Relaxed structures from a DFT study of one H2 molecule in amorphous SiO2 of low density

They can include metastable forms, forms that only their symmetry keeps from distorting, and reference structures, such as a clean host or a free molecule. Many lattices were held, and may come from another functional. Learned potentials proposed many of the starting structures, and made any amorphous part.

A cell of the film with one added H2 (2 H, 72 O and 36 Si atoms), relaxed in r2SCAN+rVV10:
110
Lattice="12.0063 -0.0987 -0.417 -0.0958 12.1549 0.129 -0.4126 0.1279 12.502" pbc="T T T"
O 10.188 1.205 -0.224
O 7.919 2.529 -0.078
Si 7.583 4.087 -0.039
O 1.867 4.354 0.018
Si 10.803 10.126 0.099
O 11.816 11.398 0.113
O 1.62 7.018 0.292
O 11.689 8.786 0.274
O 7.88 12.058 0.284
O 8.916 4.947 0.356
O 0.759 1.87 0.489
Si 0.581 3.48 0.502
Si 1.27 8.541 0.713
O 7.233 9.536 0.695
Si 7.131 7.925 0.768
O 6.459 4.323 1.105
O 9.684 10.329 1.251
Si 8.113 10.775 1.257
O 8.519 7.349 1.4
Si 9.116 5.869 1.686
O 5.873 7.527 1.713
O 0.194 3.988 1.969
O 10.666 5.973 2.099
O 1.794 8.696 2.234
Si 6.727 4.475 2.692
O 8.215 5.156 2.849
O 7.682 11.129 2.788
Si -0.017 5.233 2.96
O 1.253 6.225 3.022
Si 5.295 7.032 3.149
O 3.713 7.237 3.237
O 5.588 5.439 3.298
Si 2.142 7.551 3.333
O 6.731 3.007 3.361
O 8.555 1.09 4.009
O 11.764 4.455 3.981
Si 8.323 11.613 4.205
O 6.034 7.862 4.347
O 9.683 10.736 4.396
Si 7.529 2.25 4.543
O 8.658 8.247 4.493
O 11.302 8.592 4.686
O 1.798 8.078 4.822
H 11.66 0.626 5.031
Si 9.859 9.238 5.01
Si 7.354 7.58 5.237
H 0.313 1.015 5.26
O 8.33 3.384 5.348
Si 11.401 5.016 5.441
O 7.388 5.964 5.392
O 6.449 1.541 5.519
O 9.868 5.477 5.496
O 7.436 11.336 5.559
Si 0.55 7.972 5.847
Si 8.445 4.872 5.932
O 0.288 6.412 6.177
Si 6.506 0.12 6.294
O 4.979 11.533 6.302
O 11.598 3.816 6.476
O 9.76 9.337 6.627
O 7.392 8.206 6.752
O 3.262 9.594 7.116
O 2.552 12.151 7.194
O 0.881 8.656 7.279
Si 3.794 11.102 7.291
O 8.249 4.74 7.538
Si 8.806 8.43 7.557
O 6.915 0.443 7.846
O 1.342 2.223 7.841
O 9.514 6.995 7.837
O 10.78 1.68 7.885
Si -0.091 2.938 8.104
Si 2.225 8.863 8.142
Si 1.839 0.742 8.256
Si 8.757 5.804 8.642
O 2.856 7.46 8.666
Si 11.116 0.375 8.807
O 4.406 11.142 8.789
O 0.415 12.033 8.771
O 9.798 11.485 8.918
O 8.652 9.108 8.986
Si 6.945 0.354 9.477
O 2.887 0.9 9.499
O -0.029 3.789 9.467
O 7.597 6.522 9.483
O 1.964 9.755 9.497
O 9.73 5.024 9.635
O 5.054 6.549 9.801
Si 8.872 10.466 9.787
O 7.366 11.022 9.986
Si 4.026 12.092 10.045
Si 11.186 4.603 10.11
Si 3.591 7.124 10.075
O 5.514 0.712 10.184
O 11.439 0.861 10.312
O 8.013 1.301 10.272
Si 6.441 6.331 10.58
O 0.117 5.996 10.785
O 2.765 6.029 10.917
O 3.669 8.478 10.98
Si 2.677 9.761 10.982
O 6.558 4.794 11.091
O 9.596 10.186 11.191
O 3.523 11.121 11.234
O 10.995 3.822 11.513
Si 1.411 5.925 11.765
O 6.545 7.395 11.799
Si 11.282 0.869 11.914
Si 8.211 1.32 11.901
O 1.594 9.656 12.167

A cell of the film with one added H2 (2 H, 72 O and 36 Si atoms), relaxed in r2SCAN+rVV10:
110
Lattice="12.0063 -0.0987 -0.417 -0.0958 12.1549 0.129 -0.4126 0.1279 12.502" pbc="T T T"
O 10.19 1.201 -0.225
O 7.913 2.516 -0.08
Si 7.574 4.074 -0.041
O 1.882 4.337 0.009
H 4.123 1.57 0.126
Si 10.808 10.115 0.099
O 11.817 11.39 0.116
O 8.908 4.935 0.349
O 1.622 6.999 0.285
O 11.693 8.773 0.271
O 7.885 12.047 0.283
O 0.761 1.857 0.489
Si 0.592 3.468 0.494
Si 1.274 8.523 0.704
O 7.235 9.527 0.699
Si 7.127 7.917 0.773
O 6.453 4.311 1.107
O 9.688 10.313 1.252
Si 8.119 10.765 1.259
O 8.512 7.334 1.403
Si 9.113 5.855 1.681
O 5.867 7.525 1.718
O 0.202 3.983 1.958
O 10.665 5.963 2.085
O 1.803 8.681 2.223
Si 6.727 4.464 2.693
O 8.219 5.136 2.846
O 7.691 11.126 2.789
Si -0.021 5.224 2.952
O 1.248 6.218 3.025
Si 5.295 7.026 3.154
O 3.712 7.221 3.243
O 5.595 5.435 3.303
Si 2.142 7.542 3.329
O 6.722 2.996 3.362
O 8.553 1.089 4.012
O 11.747 4.443 3.97
Si 8.33 11.612 4.207
O 6.031 7.862 4.351
O 9.693 10.739 4.399
Si 7.519 2.241 4.547
O 8.655 8.253 4.494
O 11.302 8.589 4.681
O 1.796 8.078 4.814
Si 9.861 9.239 5.01
Si 7.353 7.583 5.239
O 8.31 3.379 5.356
Si 11.397 5.003 5.433
O 7.39 5.967 5.388
O 6.441 1.524 5.519
O 9.864 5.46 5.506
O 7.444 11.327 5.559
Si 0.548 7.963 5.838
Si 8.434 4.867 5.937
O 0.285 6.401 6.158
Si 6.508 0.105 6.293
O 4.985 11.508 6.302
O 11.609 3.807 6.469
O 9.765 9.331 6.627
O 7.393 8.204 6.755
O 3.273 9.566 7.114
O 2.549 12.116 7.181
O 0.883 8.638 7.273
Si 3.798 11.076 7.289
O 8.228 4.743 7.542
Si 8.811 8.424 7.557
O 6.919 0.429 7.844
O 1.345 2.195 7.804
O 9.516 6.987 7.832
O 10.791 1.668 7.878
Si -0.077 2.922 8.092
Si 2.228 8.84 8.136
Si 1.843 0.721 8.24
Si 8.767 5.795 8.642
O 2.856 7.437 8.663
Si 11.12 0.365 8.805
O 4.406 11.125 8.788
O 0.417 12.02 8.768
O 9.801 11.476 8.915
O 8.662 9.097 8.988
Si 6.948 0.34 9.475
O 2.894 0.892 9.479
O 0.007 3.765 9.459
O 7.626 6.511 9.512
O 1.964 9.736 9.487
O 9.759 5 9.602
O 5.071 6.548 9.785
Si 8.878 10.457 9.787
O 7.371 11.009 9.986
Si 4.026 12.082 10.04
Si 11.212 4.585 10.092
Si 3.604 7.111 10.068
O 5.517 0.696 10.18
O 11.441 0.849 10.311
O 8.015 1.289 10.27
Si 6.447 6.322 10.584
O 0.143 5.978 10.765
O 2.79 6.015 10.921
O 3.677 8.469 10.967
Si 2.678 9.745 10.971
O 6.545 4.783 11.093
O 9.602 10.179 11.192
O 3.515 11.11 11.226
O 11.011 3.813 11.499
Si 1.429 5.908 11.758
O 6.536 7.384 11.805
Si 11.283 0.859 11.913
Si 8.212 1.31 11.9
H 3.501 2.21 12.128
O 1.594 9.635 12.154

A cell of the film with one added H2 (2 H, 72 O and 36 Si atoms), relaxed in r2SCAN+rVV10:
110
Lattice="12.0063 -0.0987 -0.417 -0.0958 12.1549 0.129 -0.4126 0.1279 12.502" pbc="T T T"
O 10.19 1.214 -0.248
O 7.912 2.528 -0.107
Si 7.576 4.086 -0.067
O 1.87 4.36 -0.004
Si 10.809 10.129 0.076
O 11.816 11.405 0.103
O 11.697 8.79 0.247
O 8.911 4.945 0.326
O 1.629 7.021 0.265
O 7.886 12.058 0.254
O 0.76 1.875 0.47
Si 0.583 3.485 0.475
Si 7.12 7.93 0.743
Si 1.278 8.543 0.685
O 7.228 9.541 0.671
O 6.456 4.326 1.082
O 9.683 10.321 1.224
Si 8.115 10.777 1.23
O 8.507 7.348 1.368
Si 9.111 5.872 1.653
O 5.863 7.536 1.691
O 0.188 3.999 1.937
O 10.662 5.986 2.059
O 1.803 8.7 2.206
Si 6.73 4.479 2.668
O 8.219 5.155 2.822
O 7.69 11.137 2.761
Si -0.026 5.244 2.929
O 1.245 6.234 3.001
Si 5.293 7.036 3.128
O 3.71 7.231 3.218
O 6.731 3.011 3.337
O 5.593 5.445 3.275
Si 2.141 7.556 3.308
O 11.741 4.463 3.947
O 8.558 1.099 3.984
Si 8.332 11.622 4.178
O 6.032 7.87 4.324
O 9.694 10.745 4.366
Si 7.527 2.253 4.52
O 8.657 8.26 4.464
O 11.303 8.596 4.655
O 1.799 8.089 4.795
Si 9.862 9.247 4.98
Si 7.355 7.59 5.21
O 8.319 3.389 5.331
Si 11.4 5.017 5.415
O 7.393 5.974 5.361
O 6.447 1.538 5.491
O 9.868 5.472 5.496
O 7.446 11.338 5.531
Si 0.55 7.976 5.818
Si 8.436 4.877 5.915
O 0.289 6.414 6.141
Si 6.512 0.118 6.265
O 4.987 11.523 6.275
O 11.622 3.814 6.442
O 9.765 9.34 6.597
O 7.396 8.213 6.727
O 3.268 9.585 7.087
O 2.557 12.139 7.166
O 0.881 8.656 7.251
Si 3.801 11.093 7.263
O 8.223 4.754 7.519
Si 8.812 8.435 7.529
O 6.923 0.442 7.816
O 1.356 2.216 7.806
O 9.514 6.997 7.811
O 10.798 1.688 7.864
Si -0.07 2.942 8.076
Si 2.228 8.858 8.113
Si 1.851 0.738 8.229
Si 8.758 5.809 8.619
O 2.855 7.453 8.636
Si 11.127 0.381 8.786
O 4.414 11.132 8.761
O 0.425 12.036 8.751
O 9.806 11.493 8.89
O 8.667 9.112 8.96
Si 6.956 0.353 9.447
O -0.001 3.797 9.436
O 2.901 0.896 9.469
O 7.614 6.531 9.479
O 1.971 9.752 9.467
O 9.744 5.016 9.588
O 5.06 6.547 9.761
Si 8.884 10.47 9.76
Si 3.596 7.119 10.043
O 7.377 11.023 9.958
Si 4.037 12.084 10.017
Si 11.199 4.605 10.075
O 5.524 0.706 10.153
O 8.02 1.303 10.243
O 11.447 0.859 10.294
Si 6.44 6.335 10.556
O 0.124 6.001 10.758
O 2.772 6.026 10.89
O 3.675 8.473 10.947
Si 2.684 9.756 10.952
O 6.552 4.798 11.066
O 9.61 10.194 11.164
O 3.533 11.114 11.206
H 4.06 2.792 11.417
O 11.003 3.822 11.476
Si 1.418 5.927 11.739
O 6.524 7.4 11.774
Si 11.284 0.874 11.895
Si 8.213 1.323 11.874
H 4.003 3.069 12.106
O 1.6 9.656 12.136

A cell of the film with one added H2 (2 H, 72 O and 36 Si atoms), relaxed in r2SCAN+rVV10:
110
Lattice="12.0063 -0.0987 -0.417 -0.0958 12.1549 0.129 -0.4126 0.1279 12.502" pbc="T T T"
O 10.163 1.189 -0.162
O 7.893 2.519 -0.037
Si 7.558 4.078 -0.006
O 1.818 4.351 0.021
Si 10.784 10.119 0.137
O 11.799 11.39 0.149
O 1.596 7.013 0.317
O 11.667 8.778 0.32
O 7.851 12.05 0.33
O 8.893 4.939 0.377
O 0.736 1.862 0.532
Si 0.549 3.472 0.539
Si 1.248 8.535 0.74
O 7.21 9.529 0.727
Si 7.105 7.918 0.796
O 6.439 4.318 1.143
O 9.662 10.322 1.286
Si 8.091 10.765 1.297
O 8.499 7.342 1.412
Si 9.099 5.865 1.703
O 5.858 7.523 1.756
O 0.19 3.986 2.01
O 10.651 5.971 2.108
O 1.792 8.693 2.254
Si 6.717 4.472 2.728
O 7.667 11.113 2.833
O 8.205 5.155 2.874
Si -0.038 5.237 2.991
O 1.23 6.232 3.06
Si 5.279 7.025 3.19
O 5.578 5.433 3.338
O 3.696 7.224 3.272
O 6.728 3.006 3.4
Si 2.128 7.553 3.361
O 8.546 1.081 4.04
O 11.725 4.466 4.013
Si 8.308 11.606 4.248
O 6.011 7.855 4.392
O 9.667 10.728 4.448
O 8.634 8.245 4.521
Si 7.535 2.251 4.579
O 11.283 8.58 4.699
O 1.786 8.093 4.845
Si 9.843 9.223 5.043
Si 7.338 7.572 5.271
O 8.352 3.386 5.365
O 7.38 5.955 5.414
Si 11.392 5.022 5.481
O 6.462 1.56 5.575
O 9.863 5.493 5.565
O 7.417 11.34 5.601
Si 0.536 7.976 5.867
Si 8.438 4.869 5.966
O 0.291 6.414 6.202
Si 6.497 0.134 6.339
O 4.958 11.571 6.337
O 11.601 3.817 6.509
O 9.76 9.293 6.662
O 7.385 8.186 6.79
O 3.228 9.637 7.124
O 2.536 12.195 7.245
O 0.858 8.673 7.293
Si 3.772 11.138 7.323
O 8.208 4.725 7.567
Si 8.798 8.403 7.6
O 6.906 0.438 7.893
O 10.765 1.681 7.918
O 1.328 2.251 7.933
O 9.487 6.964 7.908
H 5.675 3.261 8.052
Si 2.206 8.885 8.149
Si -0.117 2.954 8.158
Si 1.83 0.767 8.325
O 2.853 7.482 8.65
H 5.333 3.174 8.709
Si 8.695 5.781 8.689
Si 11.098 0.38 8.848
O 4.386 11.148 8.821
O 0.407 12.049 8.827
O 8.646 9.1 9.021
O 9.79 11.478 8.95
Si 6.935 0.345 9.523
O -0.102 3.816 9.514
O 7.523 6.515 9.501
O 1.942 9.758 9.516
O 2.881 0.903 9.566
O 9.625 4.982 9.71
O 4.989 6.506 9.848
Si 8.864 10.458 9.82
O 7.358 11.012 10.022
Si 3.532 7.111 10.078
Si 4.015 12.08 10.093
O 5.506 0.689 10.242
Si 11.095 4.594 10.174
O 8.003 1.29 10.319
O 11.401 0.871 10.357
Si 6.385 6.315 10.615
O -0.004 6.007 10.858
O 2.649 6.025 10.87
O 3.618 8.45 11.003
Si 2.646 9.747 11.005
O 6.523 4.78 11.127
O 9.585 10.179 11.226
O 3.509 11.094 11.269
O 10.938 3.795 11.571
Si 1.335 5.926 11.777
O 6.496 7.384 11.829
Si 11.256 0.863 11.959
Si 8.189 1.31 11.951
O 1.555 9.651 12.182

A cell of the film with one added H2 (2 H, 72 O and 36 Si atoms), relaxed in r2SCAN+rVV10:
110
Lattice="12.4494 0.5335 -0.5064 0.535 12.3085 0.1234 -0.499 0.114 12.1183" pbc="T T T"
O 7.386 6.506 -0.124
O 11.617 1.934 -0.023
Si 11.579 10.515 0.039
Si 7.783 3.301 0.053
Si 4.272 9.173 0.071
Si 10.774 3.233 0.43
O 9.206 2.831 0.685
O 11.181 6.381 0.656
Si 6.335 5.658 0.792
O 2.914 9.682 0.781
O 10.355 10.084 1
O 6.95 4.195 1.12
O 1.22 7.667 1.228
Si 2.051 6.274 1.259
O 5.172 8.563 1.271
O 0.435 10.137 1.495
O 11.475 3.987 1.698
Si 1.689 9.154 1.685
Si 11.999 5.533 1.796
O 1.14 5.128 1.945
O 3.421 6.603 2.067
O 6.01 6.338 2.226
H 8.917 6.487 2.445
Si 4.809 7.408 2.361
Si 10.287 9.869 2.6
H 8.825 5.925 2.927
O 11.256 8.657 3.05
O 8.738 9.588 3.02
O 2.137 9.086 3.226
O 11.746 6.115 3.277
O 10.786 11.204 3.4
O 4.622 8.127 3.786
O 6.639 10.905 4.042
Si 11.69 7.509 4.1
O 3.965 10.67 4.092
Si 3.414 9.142 4.207
Si 7.959 10.026 4.371
O 9.521 0.929 4.809
Si 5.265 11.239 4.848
Si 10.387 11.657 4.903
O 4.694 0.525 5.034
O 7.501 8.758 5.247
O 0.688 7.267 5.26
O 10.583 7.465 5.282
O 9.012 10.873 5.29
O 7.027 1.647 5.552
O 2.924 8.664 5.653
Si 8.616 1.761 5.847
O 9.029 3.324 5.754
O 11.562 11.299 5.946
Si 5.607 1.222 6.191
O 5.222 10.451 6.272
Si 1.706 7.885 6.363
O 4.837 2.496 6.812
O 7.546 5.272 6.806
Si 10.206 7.045 6.796
Si 7.448 8.475 6.838
Si 8.883 4.401 6.949
O 10.11 5.432 6.903
O 6.21 7.455 7.102
O 2.318 6.666 7.241
O 0.945 9.017 7.227
Si 12.48 10.805 7.164
O 8.854 7.793 7.26
O 8.918 1.215 7.356
O 6.412 12.408 7.471
Si 5.977 10.849 7.647
O 5.191 5 7.677
Si 6.44 5.989 7.739
O 7.229 9.82 7.735
O 11.37 7.453 7.816
O 2.921 4.034 7.898
Si 4.482 3.58 7.962
O 0.947 11.494 8.267
O 8.778 3.607 8.358
Si 2.392 5.501 8.372
O 11.589 10.281 8.43
Si 8.669 2.03 8.744
O 0.895 5.288 8.935
O 4.99 10.719 8.909
O 7.205 1.635 9.296
O 6.843 6.267 9.28
O 4.93 2.954 9.397
Si -0.104 6.411 9.497
O 3.345 5.985 9.594
Si 12.378 9.702 9.737
O 9.812 1.738 9.815
Si 1.375 11.674 9.839
O 0.665 7.761 9.957
O 2.937 12.076 9.957
Si 5.834 1.817 10.146
Si 4.462 11.55 10.196
O 4.936 0.482 10.301
O 11.616 6.365 10.275
O -0.12 0.423 10.491
O 9.07 6.586 10.605
O 1.119 10.231 10.554
Si 7.58 5.978 10.668
Si 10.925 1.109 10.787
O 7.572 4.367 10.884
O 11.345 9.546 10.975
Si 3.349 6.432 11.133
Si 10.421 5.992 11.247
O 3.511 8.049 11.174
O 10.333 4.381 11.304
O 10.826 12.026 11.414
O 4.476 10.533 11.455
O 6.321 2.226 11.644
O 1.971 5.968 11.87
O 4.525 5.676 11.956

A cell of the film with one added H2 (2 H, 72 O and 36 Si atoms), relaxed in r2SCAN+rVV10:
110
Lattice="12.4494 0.5335 -0.5064 0.535 12.3085 0.1234 -0.499 0.114 12.1183" pbc="T T T"
O 7.393 6.502 -0.124
O 11.622 1.928 -0.029
Si 11.581 10.513 0.041
Si 7.786 3.296 0.054
Si 4.274 9.169 0.074
Si 10.78 3.228 0.423
O 9.212 2.826 0.679
O 11.168 6.374 0.655
Si 6.343 5.657 0.794
O 2.92 9.686 0.789
O 10.359 10.084 1.004
O 6.961 4.195 1.123
O 1.229 7.668 1.224
Si 2.054 6.273 1.267
O 5.176 8.558 1.273
O 0.439 10.137 1.497
O 11.479 3.982 1.692
Si 1.693 9.155 1.687
Si 11.988 5.532 1.797
O 1.133 5.14 1.963
H 8.147 0.59 2.1
O 3.429 6.596 2.072
H 8.045 12.549 2.061
O 6.024 6.339 2.229
Si 4.816 7.404 2.364
Si 10.291 9.869 2.604
O 8.744 9.583 3.026
O 11.264 8.66 3.054
O 2.137 9.079 3.229
O 11.705 6.111 3.275
O 10.792 11.201 3.406
O 4.626 8.124 3.788
O 6.632 10.892 4.039
Si 11.684 7.505 4.102
O 3.96 10.663 4.099
Si 3.414 9.133 4.21
Si 7.959 10.025 4.372
O 9.525 0.931 4.807
Si 5.263 11.231 4.851
Si 10.386 11.658 4.906
O 4.695 0.518 5.033
O 0.69 7.241 5.257
O 10.581 7.472 5.288
O 7.508 8.758 5.253
O 9.006 10.881 5.289
O 7.027 1.644 5.548
O 2.922 8.648 5.654
Si 8.616 1.76 5.844
O 9.028 3.323 5.753
O 11.555 11.3 5.955
Si 5.608 1.218 6.188
O 5.224 10.446 6.275
Si 1.702 7.87 6.361
O 4.837 2.492 6.809
O 7.545 5.271 6.808
Si 10.206 7.044 6.801
Si 7.45 8.473 6.842
Si 8.882 4.399 6.948
O 10.11 5.431 6.902
O 6.21 7.454 7.104
O 2.315 6.658 7.248
O 0.933 9.004 7.216
Si 12.479 10.795 7.165
O 8.854 7.789 7.269
O 8.916 1.212 7.353
O 6.414 12.406 7.47
Si 5.98 10.847 7.649
O 5.187 4.998 7.672
Si 6.437 5.987 7.739
O 7.232 9.819 7.739
O 11.371 7.447 7.821
O 2.92 4.027 7.902
Si 4.483 3.575 7.959
O 0.955 11.479 8.265
O 8.779 3.603 8.357
Si 2.392 5.493 8.378
O 11.593 10.274 8.435
Si 8.669 2.026 8.742
O 0.895 5.28 8.941
O 4.994 10.717 8.911
O 7.207 1.63 9.298
O 6.836 6.262 9.281
O 4.934 2.95 9.394
Si -0.101 6.407 9.501
O 3.344 5.976 9.602
Si 12.382 9.696 9.742
O 9.814 1.732 9.811
Si 1.379 11.666 9.838
O 0.67 7.757 9.958
O 2.94 12.071 9.96
Si 5.836 1.814 10.146
Si 4.465 11.545 10.198
O 4.938 0.479 10.305
O 11.62 6.366 10.283
O -0.119 0.416 10.484
O 9.071 6.578 10.594
O 1.123 10.225 10.559
Si 7.58 5.973 10.665
Si 10.927 1.103 10.781
O 7.574 4.361 10.883
O 11.349 9.541 10.979
Si 3.349 6.425 11.14
Si 10.419 5.987 11.243
O 3.504 8.043 11.181
O 10.338 4.375 11.298
O 10.829 12.021 11.412
O 4.48 10.526 11.456
O 6.319 2.226 11.645
O 1.974 5.955 11.881
O 4.529 5.674 11.963

A cell of the film with one added H2 (2 H, 72 O and 36 Si atoms), relaxed in r2SCAN+rVV10:
110
Lattice="12.4494 0.5335 -0.5064 0.535 12.3085 0.1234 -0.499 0.114 12.1183" pbc="T T T"
O 7.39 6.509 -0.126
O 11.617 1.932 -0.027
Si 11.576 10.516 0.039
Si 7.78 3.303 0.051
Si 4.269 9.174 0.072
Si 10.773 3.231 0.424
O 11.168 6.379 0.648
O 9.205 2.829 0.677
Si 6.338 5.663 0.791
O 2.914 9.692 0.783
O 10.353 10.088 1.002
O 6.957 4.202 1.121
O 1.226 7.672 1.222
Si 2.05 6.276 1.265
O 5.168 8.564 1.274
O 0.433 10.139 1.494
O 11.471 3.988 1.691
Si 1.689 9.159 1.683
Si 11.985 5.538 1.794
O 1.129 5.143 1.961
O 3.425 6.598 2.071
O 6.02 6.345 2.226
Si 4.81 7.408 2.364
Si 10.287 9.875 2.602
O 8.74 9.588 3.025
O 11.265 8.671 3.053
O 2.136 9.087 3.224
O 11.701 6.12 3.27
O 10.78 11.213 3.4
O 4.621 8.126 3.789
O 6.638 10.909 4.041
Si 11.682 7.513 4.099
O 3.965 10.669 4.087
Si 3.412 9.142 4.206
Si 7.958 10.029 4.373
O 9.518 0.934 4.811
Si 5.263 11.24 4.846
Si 10.383 11.662 4.905
O 4.69 0.526 5.031
O 7.496 8.763 5.249
O 0.689 7.247 5.254
O 10.578 7.482 5.284
O 9.009 10.877 5.293
O 7.021 1.651 5.548
O 2.915 8.666 5.651
Si 8.609 1.765 5.847
O 9.025 3.327 5.754
O 11.559 11.306 5.948
Si 5.603 1.224 6.188
O 5.218 10.453 6.269
Si 1.7 7.878 6.358
O 4.831 2.495 6.812
O 7.544 5.273 6.811
Si 10.2 7.054 6.796
Si 7.44 8.476 6.839
Si 8.884 4.404 6.949
O 10.107 5.441 6.896
H 11.789 2.61 7.116
O 6.203 7.454 7.099
O 2.319 6.666 7.241
O 0.927 9.005 7.218
Si 12.476 10.801 7.163
O 8.847 7.797 7.263
O 8.906 1.217 7.356
O 6.41 12.409 7.468
Si 5.971 10.852 7.646
O 5.187 4.998 7.676
Si 6.435 5.989 7.738
O 7.221 9.82 7.737
H 11.816 2.853 7.82
O 11.362 7.459 7.819
O 2.916 4.034 7.899
Si 4.477 3.579 7.961
O 0.954 11.483 8.264
O 8.782 3.612 8.36
Si 2.389 5.501 8.372
O 11.587 10.281 8.431
Si 8.667 2.035 8.743
O 0.889 5.29 8.929
O 4.982 10.723 8.905
O 7.202 1.643 9.298
O 6.832 6.271 9.28
O 4.923 2.953 9.398
Si -0.108 6.413 9.495
O 3.337 5.983 9.599
Si 12.376 9.702 9.739
O 9.809 1.737 9.814
Si 1.374 11.672 9.837
O 0.662 7.761 9.958
O 2.934 12.078 9.963
Si 5.831 1.819 10.146
Si 4.459 11.551 10.196
O 4.936 0.481 10.302
O 11.615 6.361 10.273
O -0.124 0.421 10.486
O 9.068 6.581 10.591
O 1.116 10.23 10.556
Si 7.576 5.979 10.664
Si 10.922 1.107 10.783
O 7.568 4.367 10.88
O 11.342 9.545 10.976
Si 3.344 6.429 11.138
Si 10.416 5.989 11.239
O 3.5 8.047 11.181
O 10.332 4.377 11.297
O 10.823 12.025 11.412
O 4.477 10.529 11.452
O 6.314 2.23 11.646
O 1.969 5.959 11.879
O 4.526 5.679 11.959

A cell of the film with one added H2 (2 H, 72 O and 36 Si atoms), relaxed in r2SCAN+rVV10:
110
Lattice="12.4494 0.5335 -0.5064 0.535 12.3085 0.1234 -0.499 0.114 12.1183" pbc="T T T"
O 7.386 6.5 -0.125
O 11.612 1.918 -0.032
Si 7.776 3.293 0.048
Si 11.57 10.501 0.034
Si 4.265 9.16 0.073
Si 10.769 3.217 0.419
O 11.163 6.366 0.649
O 9.201 2.817 0.672
Si 6.335 5.652 0.791
O 2.911 9.681 0.783
O 10.35 10.073 1.001
O 6.954 4.19 1.12
O 1.223 7.659 1.22
Si 2.046 6.263 1.264
O 5.164 8.549 1.273
O 0.428 10.126 1.491
O 11.469 3.973 1.687
Si 1.684 9.147 1.682
Si 11.98 5.522 1.791
O 1.125 5.129 1.959
O 3.421 6.584 2.071
O 6.017 6.333 2.227
Si 4.806 7.394 2.364
Si 10.283 9.862 2.602
O 8.733 9.582 3.02
O 11.254 8.653 3.055
O 2.13 9.073 3.224
O 11.697 6.103 3.269
O 10.78 11.198 3.399
O 4.616 8.114 3.788
O 6.63 10.896 4.044
Si 11.674 7.495 4.099
O 3.956 10.655 4.092
Si 3.405 9.127 4.206
Si 7.952 10.019 4.371
O 9.512 0.921 4.805
Si 5.255 11.227 4.849
Si 10.38 11.65 4.903
O 4.681 0.513 5.034
O 7.497 8.748 5.244
O 0.68 7.232 5.254
O 10.57 7.457 5.283
O 9.005 10.866 5.289
O 7.016 1.634 5.545
O 2.909 8.646 5.65
Si 8.604 1.751 5.843
O 9.016 3.314 5.753
O 11.553 11.294 5.948
Si 5.597 1.212 6.187
O 5.212 10.439 6.272
Si 1.693 7.862 6.357
O 4.83 2.488 6.808
O 7.534 5.262 6.81
Si 10.195 7.034 6.797
Si 7.439 8.465 6.835
Si 8.871 4.39 6.949
O 10.099 5.421 6.902
O 6.199 7.447 7.099
O 2.31 6.65 7.241
O 0.922 8.993 7.214
Si 12.472 10.788 7.161
O 8.844 7.782 7.263
O 8.903 1.202 7.351
O 6.403 12.399 7.469
Si 5.97 10.839 7.646
O 5.178 4.992 7.677
Si 6.427 5.982 7.739
O 7.224 9.812 7.729
O 11.36 7.44 7.816
O 2.912 4.019 7.901
Si 4.475 3.568 7.96
O 0.95 11.469 8.263
O 8.768 3.593 8.357
Si 2.383 5.486 8.373
O 11.584 10.267 8.43
Si 8.661 2.016 8.741
O 0.885 5.272 8.931
O 4.988 10.705 8.91
O 7.2 1.62 9.299
O 6.826 6.265 9.28
O 4.925 2.94 9.394
Si -0.112 6.397 9.495
O 3.332 5.97 9.598
Si 12.372 9.686 9.736
O 9.809 1.722 9.805
Si 1.373 11.654 9.836
O 0.659 7.746 9.953
O 2.934 12.057 9.96
Si 5.828 1.804 10.146
Si 4.461 11.534 10.198
O 4.931 0.468 10.304
O 11.61 6.352 10.274
H 7.841 9.844 10.425
O -0.125 0.404 10.484
O 9.063 6.571 10.591
O 1.114 10.213 10.555
Si 7.57 5.972 10.663
Si 10.92 1.092 10.778
O 7.56 4.36 10.877
O 11.338 9.53 10.973
Si 3.34 6.417 11.137
Si 10.411 5.977 11.238
O 3.496 8.034 11.18
H 7.705 9.823 11.158
O 10.325 4.366 11.294
O 10.818 12.01 11.406
O 4.476 10.516 11.457
O 6.31 2.22 11.644
O 1.966 5.946 11.878
O 4.523 5.667 11.958
